Relaxed structures from a DFT study of interstitial H in amorphous In-Zn oxide (In:Zn = 1:1)

They can include metastable forms and reference structures, such as a clean host or a free molecule. Learned potentials proposed many of the starting structures, and made any amorphous part.

A periodic cell (HIn36O90Zn36, charge +1), relaxed in r2SCAN:
163
Lattice="12.7925 0 0 0 12.7925 0 0 0 12.7925" pbc="T T T"
O 3.946 9.475 0.026
Zn 9.093 9.693 0.125
O 2.913 3.953 0.347
O 8.491 5.942 0.434
In 12.577 0.928 0.598
O 1.821 1.363 0.649
O 11.349 6.42 0.632
Zn 4.806 3.391 0.669
O 8.672 2.702 0.836
O 11.951 3.109 0.808
In 6.639 6.845 0.754
In 0.177 8.087 0.774
O 7.379 8.923 0.909
In 5.788 12.651 0.868
O 3.839 12.032 1.058
O 10.587 0.699 1.204
O 1.39 6.484 1.224
O 7.753 0.087 1.32
O 1.416 10.177 1.296
Zn 12.537 5.008 1.378
O 9.533 10.152 1.936
Zn 9.744 6.157 1.958
In 3.396 9.863 2.009
Zn 7.418 1.966 2.155
In 10.382 2.708 2.175
Zn 2.329 3.533 2.226
In 2.52 0.21 2.338
O 5.863 3.15 2.393
In 9.559 12.16 2.447
O 0.479 12.619 2.424
O 12.254 8.671 2.583
O 6.026 6.788 2.719
O 0.776 4.483 2.898
O 10.173 4.617 3.014
O 8.951 7.594 2.988
Zn 10.47 8.802 3.031
In 7.629 9.476 2.967
O 5.468 9.92 3.017
In 0.243 10.544 3.023
Zn 2.154 6.397 3.06
O 5.82 0.293 3.221
O 3.175 8.102 3.184
O 2.907 1.986 3.309
O 8.85 1.347 3.417
O 3.497 4.834 3.38
In 5.595 5.003 3.574
O 3.021 11.402 3.729
O 11.265 11.695 3.786
O 11.608 2.136 3.921
In 4.855 1.983 4.017
O 8.324 11.322 4.034
Zn 12.492 0.451 4.108
Zn 4.99 11.524 4.1
In 4.99 8.163 4.272
Zn 7.424 0.178 4.394
Zn 0.087 3.587 4.421
Zn 9.936 1.783 4.947
Zn 10.093 4.868 4.9
Zn 8.846 7.59 4.943
O 0.848 9.759 4.915
O 7.14 8.602 4.956
O 10.256 9.123 4.987
O 5.657 3.563 5.13
O 1.641 6.331 5.154
O 4.923 6.308 5.326
In 10.031 11.188 5.405
In 3.135 4.851 5.474
O 0.947 0.096 5.63
O 4.152 0.698 5.565
O 1.652 3.316 5.677
Zn 2.38 1.496 5.758
O 9.129 3.317 5.81
O 3.786 9.413 5.809
In 2.297 11.171 5.778
O 11.8 4.337 5.915
Zn 11.988 9.146 5.859
O 9.581 6.301 6.021
O 5.877 11.069 5.984
O 7.221 0.962 6.13
In 1.924 8.175 6.059
H 5.094 10.467 6.065
O 10.343 0.462 6.305
Zn 0.221 5.745 6.455
In 7.128 3.121 6.601
O 12.436 7.567 6.905
In 7.414 9.464 6.884
O 11.615 10.855 6.917
Zn 12.253 0.126 7.033
O 8.654 11.078 7.016
In 5.417 0.115 7.172
In 10.598 3.233 7.376
O 3.81 4.697 7.444
In 5.447 6.196 7.357
O 1.732 9.86 7.498
Zn 0.951 3.137 7.575
O 7.14 4.955 7.595
In 8.613 0.315 7.651
In 10.55 6.956 7.735
O 3.112 7.407 7.679
O 3.725 11.665 7.742
O 2.402 1.766 7.798
O 5.936 8.322 7.762
O 5.724 2.214 7.995
O 9.336 8.649 7.991
In 3.839 9.4 8.032
O 12.174 2.034 8.07
O 0.939 5.02 8.253
Zn 10.155 10.515 8.293
Zn 0.196 10.453 8.422
O 8.87 2.397 8.451
O 10.421 4.942 8.525
In 3.884 2.932 8.614
O 0.546 12.385 8.692
O 6.808 12.661 8.844
In 2.583 0.036 9.086
In 2.8 5.919 9.103
In 8.386 4.774 9.28
O 9.693 12.324 9.367
O 5.077 6.251 9.463
Zn 12.338 5.305 9.623
O 11.542 10.19 9.669
O 11.315 6.937 9.893
In 6.245 7.97 9.914
Zn 9.046 8.542 9.926
O 7.488 9.678 9.924
In 12.596 0.999 10.037
O 4.242 1.153 10.02
O 4.363 9.282 10.021
Zn 9.489 1.51 10.07
In 6.28 1.658 10.058
O 8.165 6.717 10.154
O 3.456 4.138 10.261
O 6.866 3.699 10.471
In 7.717 11.636 10.546
O 1.663 1.692 10.598
Zn 11.892 8.58 10.655
Zn 5.255 4.928 10.857
O 2.473 6.728 11.023
Zn 10.912 11.482 11.019
O 2.59 11.799 11.047
O 7.92 1 11.148
O 11.034 1.742 11.119
O 0.182 4.421 11.193
O 9.635 4.406 11.19
Zn 4.193 10.803 11.249
Zn 1.863 3.482 11.324
Zn 3.661 8.069 11.53
O 9.998 8.564 11.642
In 9.97 6.46 11.693
Zn 11.336 3.553 11.782
O 0.477 9.063 11.81
O 12.547 12.276 11.796
O 5.664 7.669 11.91
O 5.991 11.384 11.9
In 3.205 0.876 11.97
O 9.273 11.448 12.013
Zn 1.149 10.858 12.18
In 7.858 4.066 12.367
Zn 2.354 5.706 12.585
Zn 9.032 0.701 12.727
O 5.079 1.618 12.671
O 5.886 4.884 12.736
Zn 5.919 9.551 12.691

A periodic cell (HIn36O90Zn36, charge +1), relaxed in HSE06:
163
Lattice="12.7925 0 0 0 12.7925 0 0 0 12.7925" pbc="T T T"
Zn 9.066 9.697 0.106
O 2.902 3.951 0.343
O 8.479 5.938 0.43
In 12.573 0.902 0.627
O 1.819 1.278 0.634
O 11.346 6.4 0.637
Zn 4.803 3.389 0.675
In 6.629 6.835 0.742
O 8.666 2.701 0.833
O 11.94 3.076 0.812
In 0.133 8.051 0.768
O 7.358 8.903 0.899
In 5.777 12.639 0.868
O 10.58 0.688 1.213
O 1.38 6.495 1.234
O 3.892 11.942 1.189
O 7.728 0.091 1.332
O 1.455 10.215 1.313
Zn 12.522 4.979 1.393
O 9.486 10.174 1.924
Zn 9.725 6.141 1.964
In 3.43 9.86 1.971
Zn 7.411 1.971 2.158
In 10.373 2.693 2.176
Zn 2.335 3.547 2.243
In 2.531 0.192 2.34
O 5.858 3.162 2.396
O 0.491 12.617 2.447
O 12.237 8.717 2.54
In 9.55 12.164 2.456
O 6.023 6.759 2.702
O 0.772 4.477 2.906
In 7.623 9.472 2.943
O 10.168 4.598 3.017
O 8.97 7.611 2.968
Zn 10.462 8.86 3.022
O 5.481 9.9 3.026
In 0.275 10.542 3.019
Zn 2.165 6.421 3.057
O 3.202 8.117 3.156
O 5.828 0.31 3.254
O 2.939 1.979 3.265
O 8.853 1.347 3.416
O 3.497 4.85 3.407
In 5.592 4.999 3.58
O 3.014 11.427 3.791
O 11.264 11.677 3.776
O 11.606 2.129 3.921
In 4.857 1.995 4.02
O 8.333 11.316 4.039
Zn 12.482 0.436 4.116
Zn 4.982 11.519 4.061
In 4.994 8.154 4.252
Zn 7.43 0.172 4.398
Zn 0.082 3.582 4.431
Zn 9.94 1.776 4.95
Zn 10.098 4.856 4.914
Zn 8.872 7.595 4.913
O 7.146 8.59 4.926
O 0.85 9.743 4.91
O 10.263 9.132 4.984
O 5.715 3.563 5.106
O 1.641 6.36 5.168
O 4.932 6.322 5.329
In 10.039 11.186 5.401
In 3.116 4.878 5.48
O 0.942 0.098 5.649
O 4.166 0.783 5.602
O 1.662 3.328 5.681
Zn 2.373 1.499 5.792
O 9.146 3.305 5.828
O 3.789 9.401 5.819
In 2.275 11.167 5.781
O 11.806 4.336 5.936
Zn 11.99 9.141 5.862
O 9.579 6.31 6.013
H 5.069 10.475 6.045
O 5.855 11.067 5.974
O 7.232 0.957 6.14
In 1.939 8.19 6.07
O 10.339 0.437 6.296
Zn 0.211 5.766 6.469
In 7.146 3.114 6.592
In 7.388 9.479 6.809
O 12.395 7.565 6.926
O 11.611 10.85 6.922
Zn 12.249 0.138 7.047
O 8.645 11.058 6.996
In 5.421 0.119 7.154
In 5.48 6.191 7.34
In 10.591 3.244 7.399
O 3.826 4.712 7.424
O 1.733 9.877 7.489
In 8.614 0.292 7.637
Zn 0.94 3.155 7.575
O 7.147 4.939 7.593
In 10.515 6.961 7.74
O 3.092 7.43 7.697
O 3.728 11.683 7.741
O 2.399 1.792 7.823
O 5.972 8.331 7.76
O 5.734 2.223 7.979
O 9.309 8.649 8.025
In 3.838 9.409 8.023
O 12.165 2.043 8.072
O 0.952 5.037 8.264
Zn 10.151 10.496 8.287
O 8.877 2.357 8.437
Zn 0.194 10.48 8.421
O 10.381 4.954 8.519
In 3.902 2.947 8.587
O 0.564 12.405 8.707
O 6.802 12.645 8.826
In 2.603 0.056 9.08
In 2.824 5.926 9.091
In 8.377 4.786 9.285
O 5.094 6.249 9.429
O 9.652 12.29 9.357
Zn 12.37 5.349 9.641
O 11.544 10.196 9.674
O 11.302 6.937 9.902
In 6.246 7.959 9.9
In 12.62 1.007 10.048
O 4.264 1.189 10.011
In 6.308 1.661 9.997
Zn 9.031 8.524 9.956
O 4.37 9.291 9.995
Zn 9.485 1.474 10.059
O 7.473 9.637 10.15
O 3.472 4.145 10.229
O 8.153 6.704 10.159
O 6.886 3.69 10.462
In 7.706 11.643 10.546
O 1.671 1.716 10.59
Zn 11.877 8.59 10.665
Zn 5.272 4.928 10.838
O 2.495 6.706 11.016
Zn 10.908 11.486 11.023
O 2.606 11.834 11.049
O 7.903 0.995 11.134
O 11.039 1.736 11.079
O 0.176 4.426 11.2
O 9.638 4.414 11.203
Zn 4.188 10.805 11.244
Zn 1.869 3.514 11.292
Zn 3.672 8.068 11.499
In 9.969 6.451 11.704
O 10.009 8.543 11.668
Zn 11.337 3.532 11.78
O 0.455 9.062 11.844
O 12.543 12.285 11.803
In 3.192 0.918 11.934
O 5.659 7.626 11.889
O 5.979 11.41 11.897
O 9.264 11.461 12.008
Zn 1.144 10.864 12.205
In 7.866 4.065 12.363
Zn 2.348 5.718 12.602
Zn 5.958 9.536 12.595
Zn 9.004 0.688 12.737
O 5.012 1.585 12.735
O 5.897 4.862 12.719
O 3.971 9.466 12.786

A periodic cell (HIn36O90Zn36, charge -1), relaxed in r2SCAN:
163
Lattice="12.7925 0 0 0 12.7925 0 0 0 12.7925" pbc="T T T"
Zn 9.09 9.685 0.107
O 2.889 3.964 0.319
O 8.462 5.919 0.454
In 12.543 0.918 0.6
O 1.79 1.348 0.603
Zn 4.773 3.367 0.65
O 11.303 6.406 0.682
In 6.596 6.845 0.693
O 11.896 3.091 0.847
In 0.101 8.069 0.769
O 7.356 8.901 0.834
O 8.602 2.648 0.872
In 5.753 12.609 0.861
O 3.777 12.024 1.009
O 10.562 0.665 1.197
O 1.329 6.468 1.198
O 1.422 10.193 1.271
O 7.729 12.786 1.31
Zn 12.455 4.992 1.436
In 3.43 9.85 1.85
O 9.517 10.132 1.922
Zn 9.668 6.173 2.003
Zn 7.357 1.853 2.211
In 10.311 2.676 2.211
Zn 2.297 3.564 2.19
In 2.489 0.228 2.316
O 5.85 3.167 2.352
O 0.446 12.627 2.42
In 9.539 12.145 2.473
O 12.232 8.697 2.58
O 6 6.816 2.66
O 0.75 4.491 2.912
In 7.581 9.455 2.884
O 5.411 9.934 2.905
O 10.177 4.626 3.023
Zn 2.131 6.417 3.017
In 0.287 10.542 3.034
O 5.764 0.328 3.142
O 8.912 7.606 3.059
O 3.153 8.109 3.051
Zn 10.445 8.808 3.064
O 2.889 2.019 3.236
O 3.48 4.851 3.332
O 8.859 1.325 3.388
In 5.59 5.029 3.519
O 2.931 11.444 3.721
O 11.256 11.661 3.807
In 4.839 2.037 3.963
O 11.566 2.13 3.954
O 8.34 11.265 4.014
Zn 12.445 0.44 4.11
Zn 4.861 11.459 4.061
In 4.919 8.184 4.202
Zn 0.036 3.581 4.42
Zn 7.207 12.717 4.522
Zn 10.072 4.935 4.912
O 7.035 8.683 4.882
O 0.839 9.766 4.939
Zn 9.844 1.739 4.966
O 10.268 9.103 5.017
O 5.721 3.611 5.07
O 1.636 6.371 5.131
Zn 8.754 7.71 5.064
O 4.896 6.313 5.252
In 3.115 4.873 5.421
In 10.002 11.15 5.431
O 0.919 0.122 5.624
O 4.138 0.977 5.6
O 5.951 11.502 5.637
O 1.611 3.363 5.663
O 3.766 9.384 5.729
Zn 2.321 1.538 5.773
O 9.158 3.349 5.791
In 2.292 11.192 5.791
O 11.788 4.384 5.916
Zn 11.994 9.138 5.89
O 9.578 6.372 6.041
O 7.318 1.039 6.117
In 1.943 8.188 6.103
O 10.335 0.43 6.311
Zn 0.227 5.77 6.439
In 7.146 3.115 6.558
In 6.878 9.847 6.652
O 12.461 7.572 6.948
O 11.612 10.845 6.938
Zn 12.232 0.119 7.02
O 8.597 11.005 7.021
In 5.392 0.158 7.101
In 5.509 6.138 7.266
In 10.597 3.25 7.363
O 3.823 4.691 7.374
O 1.776 9.864 7.521
In 8.605 0.278 7.644
Zn 0.926 3.183 7.576
O 7.18 4.898 7.594
O 3.592 11.814 7.566
O 3.197 7.444 7.659
O 6.21 8.08 7.682
O 2.349 1.832 7.813
In 10.567 6.94 7.797
In 3.975 9.484 7.926
O 5.739 2.214 7.989
H 5.69 10.466 7.975
O 12.164 2.054 8.067
O 0.968 5.054 8.25
O 9.523 8.642 8.237
Zn 10.162 10.477 8.31
Zn 0.23 10.451 8.428
O 8.903 2.384 8.457
O 10.422 4.933 8.544
In 3.901 2.941 8.564
O 0.522 12.401 8.668
O 6.806 12.67 8.834
In 2.554 0.077 9.052
In 2.868 5.936 9.054
In 8.4 4.716 9.294
O 5.087 6.154 9.397
O 9.663 12.279 9.364
Zn 12.453 5.319 9.68
O 11.613 10.222 9.705
In 6.276 7.866 9.795
O 4.382 9.215 9.948
In 12.587 0.995 10.026
O 4.229 1.134 9.995
O 11.376 6.864 9.994
Zn 9.009 8.525 10.043
Zn 9.489 1.501 10.075
In 6.264 1.634 10.058
O 3.46 4.115 10.228
O 8.191 6.645 10.194
O 6.871 3.664 10.483
O 7.416 9.553 10.488
In 7.715 11.637 10.523
O 1.663 1.649 10.585
Zn 11.879 8.577 10.639
Zn 5.258 4.908 10.852
O 2.452 6.712 10.969
Zn 10.919 11.473 11.034
O 2.574 11.754 10.981
O 7.925 0.997 11.145
O 11.04 1.731 11.12
O 0.231 4.38 11.244
O 9.636 4.353 11.234
Zn 4.186 10.754 11.159
Zn 1.919 3.422 11.325
Zn 3.686 8.027 11.46
In 9.972 6.415 11.716
O 10.061 8.523 11.711
Zn 11.351 3.538 11.803
O 5.652 7.548 11.797
O 0.478 9.028 11.815
O 5.937 11.481 11.819
O 12.552 12.272 11.794
In 3.198 0.796 11.956
O 9.275 11.444 12
Zn 1.131 10.833 12.148
Zn 6.108 9.52 12.313
In 7.839 4.03 12.396
Zn 2.237 5.695 12.524
Zn 8.994 0.669 12.746
O 5.046 1.593 12.66
O 5.867 4.85 12.728
O 4.052 9.45 12.704

A periodic cell (HIn36O90Zn36, charge -1), relaxed in HSE06:
163
Lattice="12.7925 0 0 0 12.7925 0 0 0 12.7925" pbc="T T T"
Zn 9.061 9.683 0.098
O 2.885 3.967 0.314
O 8.449 5.913 0.455
In 12.534 0.9 0.618
O 1.783 1.272 0.576
Zn 4.768 3.371 0.645
O 11.282 6.385 0.695
In 6.584 6.824 0.672
In 0.013 8.011 0.773
O 7.332 8.881 0.831
O 8.593 2.647 0.874
O 11.883 3.06 0.854
In 5.751 12.603 0.857
O 3.81 11.985 1.064
O 10.55 0.647 1.188
O 1.299 6.481 1.209
O 1.462 10.285 1.303
O 7.709 12.787 1.32
Zn 12.386 4.959 1.518
In 3.441 9.84 1.828
O 9.471 10.153 1.913
Zn 9.631 6.162 2.016
Zn 7.348 1.86 2.218
In 10.301 2.656 2.211
Zn 2.298 3.574 2.19
In 2.485 0.21 2.307
O 5.838 3.177 2.349
O 0.443 12.645 2.441
O 12.208 8.755 2.542
In 9.529 12.152 2.483
O 5.996 6.787 2.637
O 0.75 4.476 2.932
In 7.573 9.455 2.87
O 5.411 9.927 2.9
O 10.22 4.62 3.011
Zn 2.159 6.428 2.986
O 8.918 7.63 3.043
O 3.174 8.12 3.041
In 0.295 10.557 3.029
Zn 10.43 8.864 3.063
O 5.776 0.347 3.162
O 2.914 2.008 3.188
O 8.872 1.336 3.378
O 3.478 4.86 3.35
In 5.584 5.023 3.515
O 2.932 11.496 3.774
O 11.248 11.655 3.8
In 4.834 2.046 3.955
O 11.561 2.133 3.96
O 8.345 11.267 4.018
Zn 4.863 11.459 4.044
Zn 12.432 0.438 4.122
In 4.93 8.181 4.186
Zn 0.036 3.576 4.449
Zn 7.202 12.707 4.53
Zn 10.094 4.914 4.92
O 7.029 8.692 4.865
O 0.843 9.764 4.926
Zn 9.847 1.729 4.975
O 5.774 3.605 5.035
Zn 8.764 7.723 5.039
O 10.278 9.116 5.015
O 1.64 6.39 5.149
O 4.907 6.322 5.239
In 3.104 4.896 5.422
In 10.004 11.146 5.432
O 0.913 0.133 5.641
O 4.155 1.057 5.631
O 5.938 11.502 5.641
O 1.626 3.377 5.679
O 3.774 9.382 5.716
Zn 2.321 1.542 5.808
O 9.178 3.338 5.804
In 2.273 11.202 5.791
Zn 12.002 9.13 5.895
O 11.805 4.386 5.965
O 9.587 6.383 6.002
O 7.33 1.028 6.121
In 1.978 8.206 6.074
O 10.329 0.397 6.3
In 7.163 3.102 6.535
Zn 0.24 5.789 6.469
In 6.863 9.844 6.636
O 11.616 10.84 6.939
Zn 12.225 0.134 7.032
O 12.432 7.567 6.97
O 8.59 10.976 7.012
In 5.392 0.163 7.083
In 5.543 6.153 7.235
O 3.85 4.707 7.347
In 10.578 3.269 7.406
O 1.78 9.871 7.496
In 8.607 0.25 7.638
Zn 0.911 3.203 7.585
O 7.156 4.875 7.572
O 3.206 7.467 7.646
O 3.582 11.841 7.556
O 6.277 8.064 7.676
O 2.352 1.863 7.838
In 10.551 6.913 7.78
In 3.95 9.505 7.914
O 5.753 2.211 7.973
H 5.657 10.438 7.962
O 12.155 2.068 8.07
O 1.01 5.072 8.29
O 9.568 8.615 8.28
Zn 10.172 10.456 8.306
O 8.911 2.316 8.436
Zn 0.235 10.475 8.418
In 3.928 2.955 8.525
O 10.272 4.962 8.508
O 0.546 12.419 8.671
O 6.798 12.649 8.818
In 2.934 5.947 9.027
In 2.577 0.105 9.053
In 8.34 4.76 9.288
O 5.115 6.154 9.37
O 9.646 12.251 9.362
O 11.631 10.227 9.71
Zn 12.713 5.492 9.833
In 6.244 7.887 9.784
O 4.359 9.199 9.929
In 12.612 0.987 10.031
O 4.256 1.147 9.995
In 6.293 1.632 10.002
O 11.41 6.832 10.04
Zn 9.501 1.481 10.073
Zn 8.975 8.499 10.056
O 3.506 4.111 10.191
O 8.154 6.644 10.227
O 6.902 3.651 10.471
O 7.395 9.552 10.477
In 7.694 11.63 10.519
O 1.681 1.639 10.582
Zn 11.849 8.589 10.651
Zn 5.28 4.906 10.838
O 2.415 6.687 10.924
Zn 10.899 11.474 11.023
O 2.58 11.758 10.977
O 7.918 0.985 11.126
O 11.079 1.784 11.063
Zn 4.174 10.729 11.154
Zn 2.014 3.378 11.325
O 9.667 4.363 11.261
O 0.358 4.456 11.38
Zn 3.663 7.989 11.449
In 9.962 6.404 11.719
O 10.042 8.501 11.72
Zn 11.406 3.563 11.803
O 5.63 7.523 11.786
O 5.926 11.463 11.824
O 12.528 12.284 11.794
O 0.42 9.033 11.881
In 3.21 0.769 11.951
O 9.249 11.434 11.983
Zn 1.106 10.839 12.18
Zn 6.085 9.498 12.314
In 7.867 4.026 12.387
Zn 2.019 5.644 12.464
O 5.005 1.567 12.703
O 5.896 4.824 12.705
O 4.031 9.422 12.688
Zn 8.96 0.654 12.752

A periodic cell (HIn36O90Zn36, charge +1), relaxed in r2SCAN:
163
Lattice="12.7925 0 0 0 12.7925 0 0 0 12.7925" pbc="T T T"
Zn 9.145 9.682 0.135
O 2.939 3.978 0.325
O 8.492 5.992 0.44
In 12.57 0.951 0.632
Zn 4.816 3.431 0.647
O 11.334 6.414 0.647
O 1.803 1.449 0.669
In 6.615 6.874 0.71
O 8.653 2.697 0.839
O 11.912 3.118 0.818
In 0.122 8.055 0.75
O 7.382 8.935 0.842
O 3.787 12.21 0.908
In 5.775 12.689 0.888
O 10.584 0.715 1.237
O 1.352 6.455 1.182
O 7.751 0.092 1.274
Zn 12.541 4.985 1.35
O 1.407 10.226 1.285
O 9.523 10.153 1.942
Zn 9.732 6.167 1.977
In 3.346 9.8 1.963
Zn 7.42 1.93 2.206
In 10.359 2.705 2.212
Zn 2.318 3.502 2.184
In 2.499 0.22 2.337
O 5.862 3.135 2.349
O 0.462 12.641 2.432
In 9.513 12.171 2.459
O 12.239 8.688 2.551
O 6 6.775 2.673
O 0.784 4.481 2.889
In 7.607 9.445 2.892
O 5.404 9.886 2.903
O 10.14 4.621 3.028
Zn 2.107 6.317 3.035
O 8.941 7.6 3.006
Zn 10.465 8.804 3.042
In 0.225 10.556 3.012
O 3.125 8.03 3.087
O 5.763 0.255 3.187
O 2.896 1.991 3.297
O 8.829 1.308 3.425
O 3.517 4.792 3.372
In 5.619 4.99 3.563
O 2.986 11.386 3.667
O 11.246 11.691 3.776
In 4.859 1.996 3.976
O 11.582 2.145 3.956
O 8.315 11.253 4.031
Zn 12.453 0.453 4.116
Zn 4.914 11.397 4.118
In 4.916 8.126 4.188
Zn 0.063 3.601 4.418
Zn 7.238 12.746 4.535
O 7.063 8.573 4.824
Zn 10.061 4.894 4.913
O 0.82 9.759 4.9
Zn 9.868 1.764 4.961
Zn 8.827 7.632 4.983
O 10.27 9.1 4.994
O 5.734 3.544 5.107
O 1.652 6.299 5.136
O 4.933 6.297 5.292
In 10.041 11.156 5.404
In 3.149 4.827 5.459
O 0.939 0.084 5.62
O 4.112 0.874 5.577
Zn 2.315 1.523 5.742
O 1.616 3.343 5.693
O 3.719 9.355 5.711
O 9.13 3.333 5.812
In 2.288 11.142 5.752
O 5.94 11.383 5.771
O 11.782 4.361 5.914
Zn 11.989 9.133 5.888
O 9.564 6.325 6.043
In 1.903 8.146 6.046
O 7.255 1 6.172
O 10.348 0.426 6.29
Zn 0.25 5.714 6.448
In 7.057 9.769 6.507
In 7.146 3.108 6.658
O 12.493 7.545 6.897
O 11.611 10.846 6.933
Zn 12.246 0.118 7.028
O 8.63 11.005 6.994
In 5.345 0.174 7.097
In 5.458 6.248 7.314
In 10.597 3.246 7.37
O 3.865 4.666 7.419
O 1.73 9.837 7.488
In 8.626 0.262 7.613
Zn 0.958 3.131 7.608
O 7.11 4.951 7.624
O 3.172 7.382 7.631
O 5.96 8.444 7.696
O 3.682 11.682 7.656
O 2.412 1.778 7.811
In 10.605 6.926 7.75
In 3.868 9.416 7.922
O 12.167 2.045 8.082
O 9.54 8.627 8.119
O 5.82 2.096 8.171
O 0.974 5.016 8.266
Zn 10.152 10.476 8.31
O 8.875 2.342 8.393
Zn 0.215 10.464 8.42
O 10.397 4.937 8.54
In 3.946 2.903 8.582
H 6.591 11.28 8.705
O 0.519 12.407 8.688
O 6.662 12.248 8.761
In 2.558 0.02 9.061
In 2.851 5.904 9.065
In 8.38 4.822 9.295
O 5.113 6.304 9.415
O 9.574 12.283 9.366
Zn 12.44 5.321 9.68
O 11.592 10.249 9.705
In 6.253 8.036 9.866
Zn 9.047 8.551 9.947
O 4.374 9.332 9.943
O 4.197 1.063 10.044
Zn 9.454 1.521 10.024
O 11.383 6.892 9.957
In 12.588 1.02 10.053
O 7.498 9.715 10.064
O 3.533 4.12 10.238
O 8.147 6.74 10.189
In 6.098 1.772 10.444
O 6.887 3.751 10.521
O 1.659 1.687 10.605
Zn 11.908 8.593 10.617
In 7.806 11.647 10.703
Zn 5.287 5.019 10.846
O 2.506 6.723 10.974
O 2.555 11.762 10.999
O 7.884 0.98 11.099
O 10.974 1.723 11.113
Zn 10.983 11.464 11.086
O 0.221 4.374 11.229
O 9.643 4.419 11.209
Zn 4.21 10.844 11.182
Zn 1.929 3.463 11.328
Zn 3.645 8.122 11.458
In 9.995 6.471 11.697
O 10.041 8.578 11.652
Zn 11.332 3.54 11.776
O 0.49 9.044 11.809
O 12.586 12.315 11.823
O 5.63 7.696 11.863
O 5.983 11.432 11.91
In 3.156 0.822 11.995
O 9.374 11.495 12.098
Zn 1.159 10.841 12.162
In 7.88 4.122 12.411
O 5.16 1.687 12.527
Zn 2.351 5.726 12.549
Zn 9.06 0.789 12.733
O 5.887 4.93 12.731
Zn 5.902 9.575 12.653
O 3.923 9.531 12.763

A periodic cell (HIn36O90Zn36, charge +1), relaxed in HSE06:
163
Lattice="12.7925 0 0 0 12.7925 0 0 0 12.7925" pbc="T T T"
Zn 9.111 9.684 0.126
O 2.939 3.978 0.333
O 8.473 5.986 0.44
In 12.552 0.942 0.641
O 1.786 1.392 0.617
Zn 4.821 3.436 0.631
O 11.299 6.361 0.659
In 6.598 6.86 0.698
In 12.786 7.947 0.726
O 8.636 2.694 0.844
O 11.889 3.087 0.827
O 7.358 8.912 0.846
In 5.789 12.713 0.847
O 3.827 12.248 0.886
O 10.564 0.702 1.231
O 1.309 6.446 1.19
O 7.736 0.09 1.289
O 1.509 10.459 1.334
Zn 12.53 4.93 1.373
O 9.472 10.179 1.934
Zn 9.682 6.138 1.998
In 3.356 9.777 1.957
Zn 7.407 1.937 2.22
In 10.34 2.688 2.219
Zn 2.329 3.498 2.203
In 2.478 0.178 2.29
O 5.846 3.143 2.342
O 12.222 8.788 2.456
In 9.505 12.179 2.475
O 0.436 12.701 2.457
O 5.996 6.747 2.66
O 0.789 4.469 2.91
In 7.601 9.444 2.881
O 5.396 9.871 2.899
O 10.124 4.597 3.04
Zn 2.107 6.31 3.025
O 8.962 7.625 2.993
Zn 10.463 8.862 3.029
In 0.237 10.598 2.995
O 3.14 8.018 3.066
O 5.779 0.282 3.194
O 2.918 1.95 3.238
O 8.835 1.315 3.425
O 3.518 4.785 3.401
In 5.615 4.98 3.563
O 3 11.418 3.694
O 11.239 11.685 3.772
In 4.847 2.003 3.963
O 11.565 2.157 3.968
O 8.317 11.254 4.042
Zn 12.435 0.464 4.138
Zn 4.926 11.414 4.077
In 4.919 8.114 4.17
Zn 0.053 3.601 4.445
Zn 7.239 12.754 4.537
O 7.064 8.582 4.807
Zn 10.063 4.876 4.938
O 0.824 9.751 4.869
Zn 9.862 1.763 4.977
Zn 8.849 7.653 4.962
O 10.293 9.113 4.98
O 5.792 3.532 5.071
O 1.653 6.311 5.155
O 4.937 6.304 5.286
In 10.044 11.149 5.404
In 3.135 4.841 5.465
O 0.941 0.078 5.631
O 4.138 0.974 5.621
O 1.623 3.349 5.707
O 3.717 9.341 5.701
In 2.279 11.127 5.73
Zn 2.312 1.516 5.775
O 9.14 3.324 5.843
O 5.92 11.399 5.755
Zn 12.004 9.129 5.886
O 11.79 4.364 5.963
O 9.582 6.349 6.021
In 1.918 8.151 6.047
O 7.267 0.989 6.189
O 10.347 0.394 6.277
Zn 0.261 5.723 6.482
In 7.026 9.793 6.466
In 7.152 3.095 6.649
O 12.483 7.543 6.916
O 11.614 10.836 6.932
Zn 12.247 0.123 7.035
O 8.626 10.973 6.984
In 5.351 0.18 7.089
In 5.472 6.257 7.289
In 10.583 3.264 7.418
O 3.881 4.67 7.4
O 1.735 9.838 7.463
In 8.64 0.235 7.605
Zn 0.947 3.142 7.618
O 7.084 4.937 7.607
O 3.177 7.391 7.63
O 3.684 11.689 7.641
O 5.965 8.467 7.682
O 2.409 1.794 7.833
In 10.604 6.9 7.751
In 3.866 9.421 7.906
O 12.159 2.053 8.083
O 5.825 2.098 8.175
O 9.591 8.6 8.176
O 1.009 5.028 8.312
Zn 10.167 10.453 8.307
O 8.891 2.279 8.378
Zn 0.221 10.48 8.41
O 10.265 4.963 8.515
In 3.959 2.905 8.555
H 6.558 11.262 8.694
O 6.656 12.222 8.744
O 0.538 12.416 8.686
In 2.576 0.025 9.052
In 2.911 5.904 9.051
In 8.323 4.858 9.29
O 5.136 6.306 9.388
O 9.561 12.254 9.36
O 11.613 10.25 9.714
Zn 12.669 5.46 9.831
In 6.23 8.05 9.857
O 4.361 9.324 9.924
O 4.211 1.049 10.036
Zn 9.462 1.498 10.028
O 11.424 6.866 10.009
Zn 9.028 8.529 9.975
In 12.616 1.011 10.054
O 7.487 9.692 10.112
O 3.57 4.111 10.214
O 8.114 6.738 10.212
In 6.101 1.779 10.431
O 6.911 3.745 10.516
O 1.676 1.682 10.587
Zn 11.892 8.61 10.641
In 7.791 11.641 10.679
Zn 5.306 5.017 10.833
O 2.489 6.707 10.946
O 2.552 11.758 10.982
O 7.875 0.966 11.084
O 11.014 1.766 11.057
Zn 10.967 11.47 11.078
O 9.66 4.423 11.232
Zn 4.196 10.826 11.184
Zn 1.993 3.415 11.351
O 0.324 4.442 11.373
Zn 3.64 8.101 11.451
In 9.976 6.453 11.698
O 10.04 8.547 11.68
Zn 11.37 3.558 11.771
O 12.562 12.329 11.82
O 5.617 7.678 11.85
O 0.444 9.054 11.898
O 5.982 11.423 11.899
In 3.171 0.795 11.979
O 9.346 11.483 12.075
Zn 1.147 10.858 12.194
In 7.896 4.118 12.408
O 5.171 1.697 12.492
Zn 2.224 5.692 12.513
Zn 5.902 9.563 12.632
Zn 9.024 0.772 12.745
O 5.909 4.92 12.712
O 3.919 9.512 12.761
